Relaxed surfaces of Y12Sn5S28 (P1)

Miller indices refer to the conventional cell with roughly a = 9.7 Å, b = 11.5 Å, c = 11.5 Å, alpha = 64.9°, beta = 65.1°, gamma = 65.0°. A slab's termination, or an adsorbate's site, needn't be the most stable one. Unless it was free, the lattice is the bulk crystal's, which may come from another functional.

A (011) slab (56 S, 10 Sn and 24 Y atoms), relaxed in r2SCAN+rVV10 with the first 40 atoms held:
90
Lattice="9.7001 0 0 -0.0144 12.2755 0 0 0 31.4921" pbc="T T F"
Y 7.603 5.798 12.33
Y 7.594 0.123 12.525
S 2.5 10.27 12.522
Sn 2.475 0.361 12.664
Sn 2.51 6.502 12.653
S 2.503 4.13 12.783
S 7.497 2.764 13.179
S 7.437 8.423 13.374
Y 4.791 9.289 13.736
Y 4.911 2.915 13.801
Y 0.424 9.273 14.078
Y 0.311 2.943 14.212
S 5.541 5.611 14.266
S 5.523 11.849 14.251
S 9.288 5.63 14.533
S 9.296 11.816 14.467
S 2.652 1.437 14.796
S 2.662 7.634 14.758
Sn 7.349 7.045 15.457
S 2.325 10.625 16.036
S 2.281 4.455 16.196
S 5.509 8.453 16.423
S 5.29 2.691 16.466
S 9.1 8.466 16.581
Y 4.656 0.078 16.699
S 9.197 2.672 16.716
Y 4.53 5.857 16.843
Y 0.087 0.077 17.084
Y 0.185 5.87 17.339
S 7.186 5.593 17.606
S 7.195 11.854 17.64
Sn 2.454 9.498 18.139
S 2.494 7.133 18.244
S 2.484 0.969 18.267
Sn 2.525 3.325 18.318
Y 7.103 2.844 18.38
Y 7.147 9.314 18.545
S 4.443 10.593 18.96
S 4.379 4.476 19.323
S 0.647 10.599 19.284
S 7.329 4.975 7.602
S 7.196 10.992 7.726
S 1.277 1.998 7.94
S 3.387 2.11 7.905
S 0.452 8.939 8.149
S 4.72 8.84 8.345
Y 9.628 6.486 8.759
Y 9.664 11.773 8.813
Y 5.109 6.34 8.946
S 2.498 5.733 9.007
Y 4.913 12.249 9.081
S 2.483 11.502 9.315
S 7.432 1.238 9.53
Sn 7.426 3.588 9.557
Sn 7.019 9.621 9.678
Y 2.499 8.973 9.902
Y 2.284 3.193 10.13
S 7.411 7.292 10.054
S 9.383 4.479 10.658
S 5.581 4.445 10.867
S 8.967 10.55 11.044
S 5.607 10.765 11.264
S 4.23 1.524 11.428
S 4.347 7.54 11.515
S 0.626 7.556 11.635
S 0.585 1.47 11.697
S 0.859 4.451 19.615
S 9.037 7.564 19.793
S 9.074 1.442 19.924
S 5.507 7.635 19.98
S 5.378 1.372 20.099
S 7.426 4.231 20.808
Y 2.742 11.936 20.825
Y 2.629 6.196 20.995
Sn 7.312 6.561 21.203
S 7.282 10.391 21.181
Sn 7.31 0.51 21.268
S 2.572 8.806 21.63
Y 9.679 9.151 21.892
Y 0.018 3.239 21.987
Y 5.153 3.332 22.017
S 2.613 2.17 22.217
Y 5.138 8.902 22.314
S 0.664 5.646 22.679
S 4.652 5.82 22.729
S 0.69 11.645 22.687
S 4.466 11.46 22.902
S 7.359 1.926 23.221
S 7.561 7.815 23.24
Sn 2.553 0.303 24.16

A (001) slab (56 S, 10 Sn and 24 Y atoms), relaxed in r2SCAN+rVV10 with the first 46 atoms held:
90
Lattice="9.7001 0 0 4.8397 10.3817 0 0 0 34.3365" pbc="T T F"
Y 9.517 2.783 12.437
S 7.344 4.575 12.643
Y 4.947 3.094 12.666
S 4.288 6.149 13.199
Y 4.806 8.965 13.166
S 7.2 1.228 13.443
S 2.37 3.249 13.395
S 10.262 6.349 13.404
Y 10.139 9.232 13.381
S 7.452 8.162 13.652
Sn 12.225 6.447 14.779
S 12.377 8.815 15.105
S 9.317 3.572 15.193
Y 7.617 5.771 15.157
S 0.683 0.26 15.426
S 5.522 3.837 15.379
S 4.275 0.396 15.508
Sn 7.329 2.263 15.593
Y 2.321 2.482 15.982
Sn 7.363 9.032 15.993
S 5.555 7.224 16.449
S 9.302 7.451 16.591
S 2.518 5.154 16.771
S 7.369 0.954 17.565
Y 4.544 9.451 17.77
S 4.252 2.496 18.142
S 7.512 4.668 18.108
Y 9.9 9.859 18.052
S 10.307 2.756 18.267
Y 4.925 5.26 18.353
S 7.2 9.911 18.433
S 11.995 8.101 18.521
Y 10.026 5.608 18.573
Sn 2.489 2.835 19.746
Y 7.608 2.583 19.855
S 2.666 5.192 20.134
S 5.304 7.28 20.105
S 9.254 0.258 20.348
S 9.212 7.471 20.268
S 5.725 0.496 20.538
Sn 12.24 9.15 20.685
Y 7.117 8.917 21.11
S 5.552 3.653 21.317
S 9.325 3.808 21.471
S 2.529 1.326 21.574
Y 4.67 5.928 22.353
S 7.358 8.264 7.277
S 2.595 1.48 8.037
S 4.535 9.66 8.021
Y 9.507 6.979 8.099
S 10.166 9.731 8.091
Y 5.227 6.951 8.23
S 7.349 5.09 8.277
S 12.202 6.769 8.502
Y 9.949 1.802 9.036
Y 4.881 1.945 9.179
Sn 12.221 9.599 9.347
Y 7.491 9.615 9.655
S 7.436 1.715 9.88
S 10.113 4.184 10.222
S 4.474 4.306 10.264
Sn 7.463 5.791 10.612
S 9.185 7.553 10.598
S 5.777 7.632 10.656
Y 12.046 5.829 11.203
S 0.766 0.53 11.316
S 4.343 0.668 11.419
S 12.23 8.64 11.567
S 12.239 7.685 22.489
Y 9.959 6.19 22.657
S 7.277 6.544 22.989
Y 4.682 1.86 23.18
S 9.156 9.436 23.224
Y 10.263 2.112 23.388
S 2.432 4.325 23.367
S 5.427 9.592 23.36
S 7.466 1.005 23.541
Y 12.615 8.878 24.931
Sn 7.359 9.555 24.855
S 2.651 1.557 25.143
S 4.482 6.66 25.074
S 10.549 6.981 25.259
S 5.459 3.605 25.355
S 9.126 3.788 25.507
Y 7.106 5.885 25.456
Sn 7.346 2.197 25.653
Sn 2.512 5.098 25.81
S 7.319 8.181 26.755
S 13.988 9.869 26.955
S 7.23 0.261 27.152

A (101) slab (56 S, 10 Sn and 24 Y atoms), relaxed in r2SCAN+rVV10 with the first 45 atoms held:
90
Lattice="11.4544 0 0 0.8026 11.4473 0 0 0 31.2541" pbc="T T F"
S 9.12 11.199 12.004
S 10.531 2.49 12.179
S 9.422 5.713 12.541
S 5.762 5.373 12.591
Sn 6.91 10.485 12.588
Y 10.156 8.586 12.651
Y 0.654 4.71 12.915
S 3.946 8.681 12.946
Y 4.418 3.143 13.065
S 7.385 8.254 13.291
S 7.51 2.732 13.672
S 11.979 10.573 13.73
S 4.932 0.493 14.051
S 1.952 2.148 14.177
Y 3.231 10.782 14.48
Y 9.683 1.348 14.569
Sn 8.564 4.717 14.562
S 2.49 5.59 14.621
Y 4.894 6.849 14.661
S 10.697 3.9 15.304
S 10.546 7.639 15.265
S 8.895 10.723 15.518
S 5.03 3.347 15.834
S 7.25 6.056 15.989
Sn 11.297 9.891 16.047
S 5.811 9.096 16.196
Sn 2.819 2.593 16.364
S 2.165 9.046 16.541
Y 6.045 0.795 16.693
S 11.223 0.816 16.817
Y 1.197 6.413 16.847
Y 8.449 8.363 17.022
S 3.256 0.334 17.07
S 8.037 2.567 17.127
S 4.156 6.107 17.5
S 1.468 3.839 17.861
S 10.09 5.769 18.011
Y 6.543 4.516 18.248
Sn 5.148 8.13 18.298
S 10.684 9.197 18.447
Y 10.286 2.962 18.453
Y 1.664 10.699 18.765
S 7.405 10.734 18.818
S 7.174 7.159 19.179
S 4.854 2.74 19.255
S 5.829 0.717 7.715
S 4.098 3.57 7.774
S 1.226 7.635 8.205
S 1.271 2.064 8.511
Sn 6.401 3.033 8.49
S 8.742 2.102 8.88
Y 2.271 5.07 9.045
S 7.317 5.259 9.163
Y 3.74 1.37 9.414
Y 8.561 11.106 9.419
S 4.058 7.057 9.542
S 10.966 4.68 9.615
Sn 10.889 7.008 9.577
S 11.488 10.487 9.916
S 8.901 8.293 9.997
S 6.059 10.1 10.329
Sn 0.266 1.139 10.473
Y 2.514 8.928 10.548
Y 6.309 7.233 10.819
S 5.854 2.188 10.892
Y 8.296 3.63 11.091
S 2.598 3.774 11.29
S 2.286 0.1 11.425
S 0.81 7.269 11.763
S 4.06 9.732 19.644
S 1.732 6.805 19.685
S 10.128 0.788 20.033
Y 2.816 4.218 20.2
Sn 10.901 6.201 20.254
S 2.234 1.365 20.426
S 8.081 4.228 20.575
Y 9.204 10.187 20.672
Y 4.924 0.235 20.851
S 11.514 3.974 21.012
S 1.186 9.674 21.454
Y 7.068 6.525 21.7
S 4.464 5.879 21.751
S 9.653 7.575 21.771
Y 3.705 8.491 21.921
Y 9.334 2.273 21.974
S 6.421 9.01 21.999
S 7.269 0.663 22.162
Sn 1.187 0.326 22.382
S 4.115 10.912 23.156
S 11.14 1.479 23.775
